Relaxed structures: I-42m V3S(100) on Fm-3m MgO(100)

2 cells of V3S(100) on 10 of MgO(100), with [010] along [01-2]; the film is strained by +3.5% and −0.3% in the plane and −1.6% along its normal. The learned potential PET-MAD placed the film on the substrate, for up to three pairs of terminations. DFT then relaxed up to 6 Å on each side of the interface, with the rest of the substrate held and the rest of the film rigid, and the same atoms of each slab alone.

The interface (90 Mg, 90 O, 24 S and 72 V atoms), relaxed in r2SCAN+rVV10:
276
Lattice="2.9591 8.8772 0 -8.8772 2.9591 0 0 0 46.08" pbc="T T F"
O -4.441 1.479 7.043
O -1.482 1.479 7.043
O -7.4 4.438 7.043
O -4.441 4.438 7.043
O -1.482 4.438 7.043
O 1.477 4.438 7.043
O -4.441 7.397 7.043
O -1.482 7.397 7.043
O 1.477 7.397 7.043
O -4.441 10.357 7.043
Mg -5.921 2.959 7.059
Mg -2.962 2.959 7.059
Mg -0.003 2.959 7.059
Mg -5.921 5.918 7.059
Mg -2.962 5.918 7.059
Mg -0.003 5.918 7.059
Mg -5.921 8.877 7.059
Mg -2.962 8.877 7.059
Mg -0.003 8.877 7.059
Mg 2.956 8.877 7.059
Mg -4.441 1.479 9.148
Mg -1.482 1.479 9.148
Mg -7.4 4.439 9.148
Mg -4.441 4.439 9.148
Mg -1.482 4.439 9.148
Mg 1.477 4.439 9.148
Mg -4.441 7.397 9.148
Mg -1.482 7.397 9.148
Mg 1.477 7.397 9.148
Mg -4.441 10.357 9.148
O -5.921 2.959 9.166
O -2.962 2.959 9.166
O -0.003 2.958 9.166
O -5.921 5.918 9.166
O -2.962 5.918 9.166
O -0.003 5.918 9.166
O -5.921 8.877 9.166
O -2.962 8.877 9.166
O -0.003 8.877 9.166
O 2.956 8.877 9.166
Mg -5.92 2.959 11.242
Mg -2.961 2.959 11.242
Mg -0.002 2.959 11.242
Mg -5.92 5.918 11.242
Mg -2.961 5.918 11.242
Mg -0.002 5.918 11.242
Mg -5.92 8.877 11.242
Mg -2.961 8.877 11.242
Mg -0.002 8.877 11.242
Mg 2.957 8.877 11.242
O -1.481 1.479 11.259
O -7.399 4.438 11.259
O -4.44 4.438 11.259
O -1.481 4.438 11.259
O 1.478 4.438 11.259
O -4.44 7.397 11.259
O -1.481 7.397 11.259
O 1.478 7.397 11.259
O -4.44 10.356 11.259
O -1.481 10.356 11.259
O 0 0 13.342
Mg -4.439 1.48 13.342
Mg -1.48 1.48 13.342
O -5.918 2.959 13.342
O -2.959 2.959 13.342
O 0 2.959 13.342
Mg -7.398 4.439 13.342
Mg -4.439 4.439 13.342
Mg -1.48 4.439 13.342
Mg 1.48 4.439 13.342
O -5.918 5.918 13.342
O -2.959 5.918 13.342
O 0 5.918 13.342
Mg -4.439 7.398 13.342
Mg -1.479 7.398 13.342
Mg 1.48 7.398 13.342
O -5.918 8.877 13.342
O -2.959 8.877 13.342
O 0 8.877 13.342
Mg -4.439 10.357 13.342
Mg 0 0 15.434
O -4.439 1.48 15.434
O -1.48 1.48 15.434
Mg -5.918 2.959 15.434
Mg -2.959 2.959 15.434
Mg 0 2.959 15.434
O -7.398 4.439 15.434
O -4.439 4.439 15.434
O -1.48 4.439 15.434
O 1.48 4.439 15.434
Mg -5.918 5.918 15.434
Mg -2.959 5.918 15.434
Mg 0 5.918 15.434
O -4.439 7.398 15.434
O -1.479 7.398 15.434
O 1.48 7.398 15.434
Mg -5.918 8.877 15.434
Mg -2.959 8.877 15.434
Mg 0 8.877 15.434
O -4.439 10.357 15.434
O 0 0 17.527
Mg -4.439 1.479 17.527
Mg -1.48 1.48 17.527
O -5.918 2.959 17.527
O -2.959 2.959 17.527
O 0 2.959 17.527
Mg -7.398 4.439 17.527
Mg -4.439 4.439 17.527
Mg -1.48 4.439 17.527
Mg 1.48 4.439 17.527
O -5.918 5.918 17.527
O -2.959 5.918 17.527
O 0 5.918 17.527
Mg -4.439 7.398 17.527
Mg -1.479 7.398 17.527
Mg 1.48 7.398 17.527
O -5.918 8.877 17.527
O -2.959 8.877 17.527
O 0 8.877 17.527
Mg -4.439 10.357 17.527
O -4.441 1.485 19.634
O -1.471 1.464 19.633
Mg -0.001 2.948 19.626
Mg -5.922 2.952 19.631
Mg -2.956 2.957 19.623
O -7.404 4.417 19.631
O -4.449 4.429 19.619
O -1.471 4.435 19.612
Mg -5.919 5.91 19.624
Mg -2.958 5.92 19.624
Mg 0.008 5.924 19.621
O -7.391 7.396 19.616
O -4.44 7.408 19.629
O -1.474 7.41 19.621
O 1.489 7.408 19.635
Mg -5.914 8.886 19.635
Mg -2.954 8.885 19.635
Mg 0.004 8.882 19.636
O -4.437 10.362 19.64
Mg -5.917 11.826 19.632
Mg -4.43 1.498 21.737
O 0.007 2.92 21.715
O -2.963 2.957 21.684
Mg -7.407 4.422 21.721
Mg -4.453 4.451 21.715
Mg -1.466 4.454 21.69
O -5.938 5.877 21.702
O -2.951 5.923 21.676
O 0.021 5.929 21.694
Mg -7.388 7.375 21.693
Mg -4.439 7.396 21.713
Mg -1.467 7.397 21.719
Mg 1.48 7.395 21.75
O -5.911 8.918 21.747
Mg -1.464 1.468 21.754
O -5.955 2.941 21.814
O -2.933 8.921 21.752
O 0.013 8.888 21.757
Mg -4.432 10.348 21.774
O -5.897 11.806 21.852
Mg -2.888 3.071 23.708
O -4.443 4.442 23.722
O -7.385 7.333 23.652
O -4.43 7.418 23.704
O -1.486 1.523 23.8
O -1.477 4.463 23.758
Mg -2.967 5.925 23.82
Mg -0.034 5.874 23.8
O -1.454 7.388 23.751
Mg -2.896 8.75 23.848
Mg -0.033 3.013 23.869
Mg -5.845 5.955 23.886
Mg -5.952 8.768 23.887
Mg -0.013 8.901 23.907
O -4.339 1.578 24.003
Mg -5.865 3.005 23.997
O 1.415 7.355 24.047
Mg 2.83 8.847 24.067
O -4.36 10.24 24.123
O -7.462 4.404 24.217
V -3.948 2.02 25.971
V -4.064 9.927 26.091
V -7.636 4.287 26.166
S 0.822 4.993 26.213
S -3.804 6.055 26.235
V 0.931 7.456 26.255
V -1.511 5.517 26.911
V -5.974 6.926 26.918
V -1.494 1.121 26.974
V -1.552 9.233 27.168
V -5.975 2.84 27.266
V -5.831 10.984 27.268
S -2.155 3.295 27.387
V 0.273 3.362 27.904
S -6.511 5.006 28.042
V -3.345 7.464 28.04
S -5.225 8.845 27.974
V -3.954 4.684 28.104
S -0.739 7.285 28.126
V 1.254 5.993 28.244
V -3.836 2.152 28.779
V 0.946 8.714 28.849
V -8.274 3.699 28.897
V -3.523 10.123 28.941
V -1.506 5.406 29.287
V -5.93 6.913 29.361
V -1.316 2.501 29.65
V -5.679 3.917 29.922
S 0.643 4.547 29.938
S -3.689 6.127 29.944
V -1.617 8.442 29.934
V -6.027 9.941 29.934
S -2.925 1.071 30.672
S -7.373 2.518 30.698
V 0.273 6.79 30.739
V -3.18 3.965 30.799
V -7.678 5.463 30.77
V -4.159 8.266 30.765
V -0.739 0.252 31.303
V -5.177 1.732 31.303
V -0.688 4.272 31.793
V -5.127 5.752 31.793
V -2.265 6.58 31.793
V -6.704 8.059 31.793
S -0.109 2.127 32.633
V -2.522 2.268 32.628
S -4.548 3.606 32.633
V -6.96 3.747 32.628
S 1.595 7.25 32.627
V -0.43 8.587 32.626
S -2.843 8.729 32.627
V -4.869 10.066 32.626
V -2.798 4.981 33.458
V -0.152 5.875 33.457
V -7.237 6.461 33.458
V -4.591 7.355 33.457
V -0.738 0.247 33.954
V -5.176 1.726 33.954
V -0.842 3.368 34.525
V -5.281 4.847 34.525
V -1.939 7.7 34.456
V -6.378 9.179 34.456
S -0.062 9.66 34.562
S -4.501 11.139 34.562
V -3.431 3.009 35.108
V -7.87 4.489 35.108
S 0.815 4.936 35.323
S -3.624 6.415 35.323
V 0.488 7.562 35.542
V -3.951 9.041 35.542
V -1.417 5.595 35.944
V -5.856 7.075 35.944
V -1.463 1.306 36.265
V -5.902 2.785 36.265
V -1.356 9.381 36.477
V -5.794 10.86 36.477
S -1.977 3.504 36.817
S -6.415 4.984 36.817
V 0.419 3.343 36.996
V -4.02 4.823 36.996
V 1.236 5.938 37.459
V -3.203 7.417 37.459
S -0.782 7.268 37.584
S -5.221 8.748 37.584
V -3.679 2.276 37.932
V -8.118 3.756 37.932
V 1.033 8.761 38.077
V -3.406 10.24 38.077
V -1.594 5.156 38.367
V -6.033 6.636 38.367
V -0.97 2.365 38.663
V -5.409 3.845 38.663
V -1.508 9.131 38.925
V -5.946 10.611 38.925
S 0.579 4.307 39.178
S -3.86 5.786 39.178

The strained slab of I-42m V3S(100) alone (24 S and 72 V atoms), relaxed in r2SCAN+rVV10:
96
Lattice="2.9591 8.8772 0 -8.8772 2.9591 0 0 0 26.88" pbc="T T F"
S 0.847 5.095 6.843
S -3.592 6.574 6.843
V -3.663 2.49 7.133
V -8.102 3.97 7.133
V 0.837 7.579 7.3
V -3.602 9.059 7.3
V -1.415 5.648 7.669
V -5.854 7.128 7.669
V -1.445 1.257 7.978
V -5.883 2.736 7.977
V -1.347 9.259 8.093
V -5.786 10.738 8.093
S -2.009 3.514 8.477
S -6.447 4.994 8.476
V 0.4 3.365 8.606
V -4.038 4.845 8.606
V 1.272 5.952 9.025
V -3.167 7.431 9.025
S -0.708 7.258 9.137
S -5.146 8.737 9.137
V -3.727 2.135 9.605
V -8.165 3.615 9.604
V 1.051 8.672 9.741
V -3.387 10.151 9.741
V -1.485 5.285 10.103
V -5.924 6.764 10.102
V -1.151 2.499 10.532
V -5.59 3.978 10.531
S 0.704 4.439 10.719
S -3.735 5.918 10.719
V -1.531 8.473 10.889
V -5.97 9.953 10.89
S -2.83 1.114 11.495
S -7.269 2.594 11.495
V 0.332 6.686 11.525
V -4.106 8.165 11.525
V -3.159 3.885 11.607
V -7.598 5.365 11.607
V 2.276 9.091 12.117
V -2.162 10.57 12.117
V -0.632 4.234 12.607
V -5.071 5.713 12.607
V -2.209 6.541 12.607
V -6.647 8.021 12.607
S -0.053 2.088 13.447
V -2.465 2.229 13.442
S -4.492 3.567 13.447
V -6.904 3.709 13.442
S 1.651 7.211 13.44
V -0.374 8.548 13.44
S -2.787 8.69 13.44
V -4.813 10.028 13.44
V -2.742 4.943 14.272
V -0.096 5.836 14.271
V -7.181 6.422 14.272
V -4.535 7.316 14.271
V 2.278 9.085 14.768
V -2.161 10.565 14.768
V -0.786 3.329 15.338
V -5.225 4.809 15.338
V -1.883 7.661 15.27
V -6.322 9.141 15.27
S -0.006 9.621 15.376
S -4.445 11.101 15.376
V -3.375 2.97 15.922
V -7.814 4.45 15.922
S 0.871 4.897 16.137
S -3.568 6.377 16.137
V 0.544 7.523 16.355
V -3.895 9.003 16.355
V -1.361 5.556 16.758
V -5.799 7.036 16.758
V -1.407 1.267 17.079
V -5.846 2.747 17.079
V -1.3 9.342 17.291
V -5.738 10.822 17.291
S -1.921 3.465 17.631
S -6.359 4.945 17.631
V 0.475 3.304 17.81
V -3.964 4.784 17.81
V 1.292 5.899 18.273
V -3.147 7.379 18.273
S -0.726 7.229 18.398
S -5.165 8.709 18.398
V -3.623 2.238 18.746
V -8.062 3.717 18.746
V 1.089 8.722 18.89
V -3.349 10.201 18.89
V -1.538 5.117 19.181
V -5.977 6.597 19.181
V -0.914 2.326 19.477
V -5.353 3.806 19.477
V -1.452 9.092 19.739
V -5.89 10.572 19.739
S 0.635 4.268 19.992
S -3.804 5.747 19.992
